Relaxed surfaces of CdONa4F4 (I4/mmm)

Miller indices refer to the conventional cell with roughly a = 3.3 Å, c = 69.4 Å. A slab's termination, or an adsorbate's site, needn't be the most stable one. Unless it was free, the lattice is the bulk crystal's, which may come from another functional.

A (001) slab (3 Cd, 12 F, 12 Na and 3 O atoms), relaxed in r2SCAN with the first 22 atoms held:
30
Lattice="3.2622 0 0 0 3.2622 0 0 0 47.3163" pbc="T T F"
O 0 0 12.238
Cd 1.631 1.631 12.205
Na 0 0 14.625
F 1.631 1.631 14.662
F 0 0 16.939
Na 1.631 1.631 16.947
Na 0 0 19.236
F 1.631 1.631 19.238
F 0 0 21.531
Na 1.631 1.631 21.531
Na 0 0 23.825
F 1.631 1.631 23.825
F 0 0 26.119
Na 1.631 1.631 26.119
Na 0 0 28.413
F 1.631 1.631 28.413
F 0 0 30.706
Na 1.631 1.631 30.707
Na 0 0 33
F 1.631 1.631 33.001
F 0 0 35.293
Na 1.631 1.631 35.295
O 0 0 7.431
Cd 1.631 1.631 7.44
Cd 0 0 9.827
O 1.631 1.631 9.821
Na 0 0 37.59
F 1.631 1.631 37.588
F 0 0 39.887
Na 1.631 1.631 39.869

A (001) slab (3 Cd, 12 F, 12 Na and 3 O atoms), relaxed in r2SCAN:
30
Lattice="3.2622 0 0 0 3.2622 0 0 0 47.4092" pbc="T T F"
Na 0 0 7.408
F 1.631 1.631 7.389
F 0 0 9.688
Na 1.631 1.631 9.686
Na 0 0 11.983
F 1.631 1.631 11.981
F 0 0 14.276
Na 1.631 1.631 14.279
Na 0 0 16.57
F 1.631 1.631 16.577
F 0 0 18.857
Na 1.631 1.631 18.895
Cd 0 0 21.319
O 1.631 1.631 21.285
O 0 0 23.705
Cd 1.631 1.631 23.705
Cd 0 0 26.09
O 1.631 1.631 26.124
Na 1.631 1.631 28.515
F 0 0 28.552
Na 0 0 30.839
F 1.631 1.631 30.832
F 0 0 33.133
Na 1.631 1.631 33.13
Na 0 0 35.426
F 1.631 1.631 35.428
F 0 0 37.721
Na 1.631 1.631 37.723
Na 0 0 40.001
F 1.631 1.631 40.02

A (110) slab (15 Cd, 60 F, 60 Na and 15 O atoms), relaxed in r2SCAN:
150
Lattice="4.6134 0 0 -2.3067 34.8831 0 0 0 24.0469" pbc="T T F"
Cd 0 0 7.338
O 2.307 0 7.319
O 0 2.307 7.382
Cd 2.307 2.296 7.42
Na 0 4.703 7.374
F 2.307 4.7 7.374
F 0 7.043 7.413
Na 2.307 7.054 7.43
Na 0 9.363 7.438
F 2.307 9.363 7.424
F 0 11.673 7.428
Na 2.307 11.674 7.444
Na 0 13.981 7.447
F 2.307 13.981 7.43
F 0 16.288 7.431
Na 2.307 16.288 7.448
Na 0 18.595 7.448
F 2.307 18.595 7.431
F 0 20.902 7.43
Na 2.307 20.902 7.447
Na 0 23.21 7.444
F 2.307 23.21 7.428
F 0 25.521 7.424
Na 2.307 25.52 7.438
Na 0 27.829 7.43
F 2.307 27.84 7.413
F 0 30.183 7.374
Na 2.307 30.18 7.374
Cd 0 32.587 7.42
O 2.307 32.576 7.382
O 0 0 9.703
Cd 2.307 0 9.693
Cd 0 2.351 9.704
O 2.307 2.39 9.713
F 0 4.799 9.693
Na 2.307 4.757 9.707
Na 0 7.077 9.713
F 2.307 7.067 9.713
F 0 9.373 9.723
Na 2.307 9.373 9.72
Na 0 11.678 9.723
F 2.307 11.677 9.727
F 0 13.982 9.729
Na 2.307 13.983 9.725
Na 0 16.289 9.726
F 2.307 16.288 9.73
F 0 18.595 9.73
Na 2.307 18.595 9.726
Na 0 20.9 9.725
F 2.307 20.901 9.729
F 0 23.207 9.727
Na 2.307 23.205 9.723
Na 0 25.51 9.72
F 2.307 25.51 9.723
F 0 27.816 9.713
Na 2.307 27.806 9.713
Na 0 30.126 9.707
F 2.307 30.084 9.693
O 0 32.493 9.713
Cd 2.307 32.532 9.704
Cd 0 0 12.023
O 2.307 0 12.023
O 0 2.403 12.023
Cd 2.307 2.36 12.023
Na 0 4.769 12.023
F 2.307 4.812 12.023
F 0 7.079 12.023
Na 2.307 7.088 12.023
Na 0 9.379 12.023
F 2.307 9.379 12.023
F 0 11.679 12.023
Na 2.307 11.681 12.023
Na 0 13.984 12.023
F 2.307 13.983 12.023
F 0 16.289 12.023
Na 2.307 16.289 12.023
Na 0 18.594 12.023
F 2.307 18.594 12.023
F 0 20.9 12.023
Na 2.307 20.899 12.023
Na 0 23.202 12.023
F 2.307 23.204 12.023
F 0 25.504 12.023
Na 2.307 25.504 12.023
Na 0 27.795 12.023
F 2.307 27.805 12.023
F 0 30.071 12.023
Na 2.307 30.114 12.023
Cd 0 32.523 12.023
O 2.307 32.48 12.023
O 0 0 14.344
Cd 0 2.351 14.343
O 2.307 2.39 14.334
Na 2.307 4.757 14.34
Na 0 7.077 14.333
F 2.307 7.067 14.334
F 0 9.373 14.324
Na 2.307 9.373 14.327
Na 0 11.678 14.324
F 2.307 11.677 14.32
F 0 13.982 14.318
Na 2.307 13.983 14.322
Na 0 16.289 14.321
F 2.307 16.288 14.317
F 0 18.595 14.317
Na 2.307 18.595 14.321
Na 0 20.9 14.322
F 2.307 20.901 14.318
F 0 23.207 14.32
Na 2.307 23.205 14.324
Na 0 25.51 14.327
F 2.307 25.51 14.324
F 0 27.816 14.334
Na 2.307 27.806 14.333
Na 0 30.126 14.34
O 0 32.493 14.334
Cd 2.307 32.532 14.343
Cd 2.307 0 14.353
F 0 4.799 14.354
F 2.307 30.084 14.354
Cd 2.307 2.296 16.627
F 0 7.043 16.634
Na 2.307 7.054 16.616
Na 0 9.363 16.609
F 2.307 9.363 16.622
F 0 11.673 16.619
Na 2.307 11.674 16.602
Na 0 13.981 16.6
F 2.307 13.981 16.617
F 0 16.288 16.615
Na 2.307 16.288 16.599
Na 0 18.595 16.599
F 2.307 18.595 16.615
F 0 20.902 16.617
Na 2.307 20.902 16.6
Na 0 23.21 16.602
F 2.307 23.21 16.619
F 0 25.521 16.622
Na 2.307 25.52 16.609
Na 0 27.829 16.616
F 2.307 27.84 16.634
Cd 0 32.587 16.627
Cd 0 0 16.709
O 2.307 0 16.728
O 0 2.307 16.665
Na 0 4.703 16.673
F 2.307 4.7 16.673
F 0 30.183 16.673
Na 2.307 30.18 16.673
O 2.307 32.576 16.665

A (112) slab (15 Cd, 60 F, 60 Na and 15 O atoms), relaxed in r2SCAN with the first 54 atoms held:
150
Lattice="4.6134 0 0 0 34.9593 0 0 0 26.1782" pbc="T T F"
Na 2.307 27.547 11.074
F 0 27.555 11.074
F 2.307 29.827 11.225
Na 0 29.865 11.227
O 0 32.246 11.385
Cd 2.307 32.279 11.387
Cd 0 34.655 11.544
O 2.307 34.655 11.544
O 0 2.104 11.703
Cd 2.307 2.071 11.701
Na 0 4.486 11.861
F 2.307 4.523 11.863
F 0 6.795 12.013
Na 2.307 6.803 12.014
Na 0 9.087 12.165
F 2.307 9.089 12.165
F 0 11.377 12.316
Na 2.307 11.377 12.316
Na 0 13.666 12.468
F 2.307 13.666 12.468
F 0 15.955 12.619
Na 2.307 15.955 12.619
Na 0 18.244 12.77
F 2.307 18.244 12.77
F 0 20.532 12.922
Na 2.307 20.533 12.922
Na 0 22.821 13.073
F 2.307 22.822 13.073
F 0 25.109 13.224
Na 2.307 25.111 13.225
Na 0 27.395 13.376
F 2.307 27.403 13.376
F 0 29.675 13.526
Na 2.307 29.712 13.529
Cd 0 32.127 13.689
O 2.307 32.094 13.686
O 0 34.503 13.846
Cd 2.307 34.503 13.846
Cd 0 1.919 14.003
O 2.307 1.952 14.005
Na 2.307 4.334 14.162
F 0 4.371 14.165
F 2.307 6.643 14.315
Na 0 6.651 14.316
F 0 8.937 14.467
Na 2.307 8.935 14.467
Na 0 11.225 14.618
F 2.307 11.224 14.618
F 0 13.514 14.769
Na 2.307 13.513 14.769
Na 0 15.802 14.921
F 2.307 15.802 14.921
F 0 18.091 15.072
Na 2.307 18.091 15.072
F 0 7.316 7.395
Na 2.307 7.334 7.401
Na 0 9.52 7.616
F 2.307 9.529 7.606
F 0 11.77 7.751
Na 2.307 11.771 7.767
Na 0 14.031 7.911
F 2.307 14.033 7.895
F 0 16.305 8.041
Na 2.307 16.304 8.057
Na 0 18.583 8.206
F 2.307 18.585 8.19
F 0 20.869 8.339
Na 2.307 20.867 8.354
Na 0 23.155 8.502
F 2.307 23.159 8.487
F 0 25.453 8.636
Na 2.307 25.45 8.649
Na 0 27.748 8.797
F 2.307 27.762 8.784
F 0 30.093 8.908
Na 2.307 30.097 8.91
Cd 0 32.501 9.114
O 2.307 32.486 9.079
O 0 34.797 9.174
Cd 2.307 34.795 9.197
Cd 0 2.12 9.415
O 2.307 2.137 9.384
F 0 4.502 9.552
Na 2.307 4.495 9.56
F 2.307 6.846 9.624
Na 0 6.865 9.616
F 0 9.231 9.886
Na 2.307 9.24 9.879
Na 0 11.547 10.034
F 2.307 11.547 10.039
F 0 13.841 10.186
Na 2.307 13.842 10.183
Na 0 16.13 10.331
F 2.307 16.13 10.335
F 0 18.416 10.484
Na 2.307 18.416 10.48
Na 0 20.702 10.629
F 2.307 20.703 10.633
F 0 22.989 10.782
Na 2.307 22.988 10.778
Na 0 25.272 10.927
F 2.307 25.273 10.93
Na 0 20.383 15.217
F 2.307 20.385 15.214
F 0 22.677 15.365
Na 2.307 22.675 15.369
Na 0 24.966 15.522
F 2.307 24.968 15.519
F 0 27.263 15.68
Na 2.307 27.25 15.678
F 2.307 29.518 15.843
Na 0 29.561 15.831
O 0 31.922 15.978
Cd 2.307 31.963 15.99
O 2.307 34.313 16.145
Cd 0 34.314 16.156
Cd 2.307 1.707 16.309
O 0 1.767 16.3
Na 0 4.2 16.592
F 2.307 4.251 16.634
F 0 6.532 16.594
Na 2.307 6.549 16.576
Na 0 8.808 16.747
F 2.307 8.81 16.76
F 0 11.088 16.913
Na 2.307 11.091 16.897
Na 0 13.374 17.047
F 2.307 13.373 17.063
F 0 15.66 17.215
Na 2.307 15.66 17.198
Na 0 17.949 17.349
F 2.307 17.95 17.364
F 0 20.241 17.51
Na 2.307 20.24 17.494
Na 0 22.531 17.645
F 2.307 22.532 17.66
F 0 24.826 17.814
Na 2.307 24.825 17.801
Na 0 27.116 17.958
F 2.307 27.128 17.976
F 0 29.443 18.162
Na 2.307 29.442 18.162
Cd 0 31.825 18.268
O 2.307 31.81 18.304
O 0 34.09 18.519
Cd 2.307 34.09 18.503
Cd 0 1.4 18.581
O 2.307 1.398 18.608
F 0 3.67 18.884
Na 2.307 3.652 18.863

A (114) slab (15 Cd, 60 F, 60 Na and 15 O atoms), relaxed in r2SCAN with the first 54 atoms held:
150
Lattice="4.6134 0 0 2.3067 35.1868 0 0 0 26.0731" pbc="T T F"
F 2.307 4.191 11.083
Na 4.613 4.154 11.078
Na 2.307 22.674 11.201
F 4.613 22.674 11.201
F 4.613 6.449 11.382
Na 2.307 6.457 11.383
F 2.307 24.947 11.501
Na 4.613 24.949 11.502
F 2.307 8.728 11.683
Na 4.613 8.726 11.683
Na 2.307 27.218 11.802
F 4.613 27.226 11.803
Na 2.307 11.001 11.984
F 4.613 11.001 11.984
F 2.307 29.483 12.101
Na 4.613 29.52 12.106
F 2.307 13.275 12.284
Na 4.613 13.275 12.284
Cd 2.307 31.919 12.423
O 4.613 31.886 12.419
Na 2.307 15.549 12.585
F 4.613 15.549 12.585
O 2.307 34.28 12.736
Cd 4.613 34.28 12.736
F 2.307 17.823 12.886
Na 4.613 17.823 12.886
Cd 4.613 1.453 13.048
O 2.307 1.486 13.052
Na 2.307 20.097 13.187
F 4.613 20.097 13.187
Na 2.307 3.852 13.365
F 4.613 3.889 13.37
F 2.307 22.372 13.487
Na 4.613 22.371 13.487
F 2.307 6.146 13.668
Na 4.613 6.154 13.669
Na 2.307 24.646 13.788
F 4.613 24.645 13.788
Na 2.307 8.423 13.97
F 4.613 8.425 13.97
F 2.307 26.923 14.089
Na 4.613 26.915 14.088
F 2.307 10.698 14.27
Na 4.613 10.699 14.27
Na 2.307 29.218 14.393
F 4.613 29.181 14.388
Na 2.307 12.972 14.571
F 4.613 12.973 14.571
O 2.307 31.584 14.706
Cd 4.613 31.617 14.71
F 2.307 15.247 14.872
Na 4.613 15.247 14.872
Cd 2.307 33.977 15.022
O 4.613 33.977 15.022
Na 2.307 11.847 7.415
F 4.613 11.821 7.396
F 2.307 30.486 7.433
Na 4.613 30.503 7.456
F 2.307 14.017 7.759
Na 4.613 14.005 7.771
Cd 2.307 32.73 7.888
O 4.613 32.734 7.86
Na 2.307 16.237 8.069
F 4.613 16.236 8.053
O 2.307 34.99 8.098
Cd 4.613 34.989 8.114
F 2.307 18.477 8.344
Na 4.613 18.474 8.36
Cd 4.613 2.043 8.499
O 2.307 2.062 8.465
F 4.613 20.725 8.634
Na 2.307 20.724 8.651
Na 2.307 4.405 8.763
F 4.613 4.409 8.76
F 2.307 22.981 8.924
Na 4.613 22.977 8.94
F 2.307 6.685 9.096
Na 4.613 6.7 9.112
Na 2.307 25.237 9.237
F 4.613 25.235 9.223
Na 2.307 8.939 9.439
F 4.613 8.943 9.424
F 2.307 27.491 9.538
F 2.307 11.242 9.607
Na 4.613 11.245 9.599
Na 4.613 27.474 9.554
F 4.613 29.764 9.642
Na 2.307 29.814 9.691
Na 2.307 13.583 10.015
F 4.613 13.576 10.018
O 2.307 32.217 10.141
Cd 4.613 32.279 10.135
F 2.307 15.867 10.324
Na 4.613 15.867 10.319
Cd 2.307 34.616 10.444
O 4.613 34.614 10.453
Na 2.307 18.142 10.618
F 4.613 18.141 10.62
Cd 2.307 1.762 10.766
O 4.613 1.804 10.777
F 2.307 20.409 10.916
Na 4.613 20.409 10.912
Na 2.307 17.514 15.16
F 4.613 17.514 15.158
Cd 2.307 1.117 15.335
O 4.613 1.16 15.33
F 2.307 19.785 15.453
Na 4.613 19.783 15.455
Na 4.613 3.504 15.644
F 2.307 3.543 15.665
F 4.613 22.062 15.75
Na 2.307 22.061 15.753
Na 2.307 5.812 15.945
F 4.613 5.804 15.944
Na 4.613 24.349 16.06
F 2.307 24.359 16.054
F 2.307 8.143 16.354
Na 4.613 8.147 16.363
F 4.613 10.443 16.528
Na 2.307 10.452 16.511
Na 2.307 26.693 16.475
F 4.613 26.713 16.469
F 2.307 29.037 16.694
Na 4.613 29.044 16.684
Na 4.613 12.691 16.835
F 2.307 12.69 16.851
Cd 2.307 31.395 16.984
O 4.613 31.376 17.014
Na 2.307 14.948 17.133
F 4.613 14.945 17.15
F 2.307 17.202 17.439
Na 4.613 17.204 17.422
O 2.307 33.645 17.379
Cd 4.613 33.647 17.359
O 2.307 0.74 17.627
Cd 4.613 0.731 17.587
Na 2.307 19.455 17.712
F 4.613 19.452 17.729
Na 2.307 3.07 17.948
F 4.613 3.073 17.95
F 2.307 21.696 18.019
Na 4.613 21.695 18.003
F 2.307 5.323 18.202
Na 4.613 5.346 18.187
Na 2.307 23.929 18.301
F 4.613 23.919 18.312
Na 2.307 7.504 18.541
F 4.613 7.53 18.558
F 2.307 26.113 18.666
Na 4.613 26.094 18.659
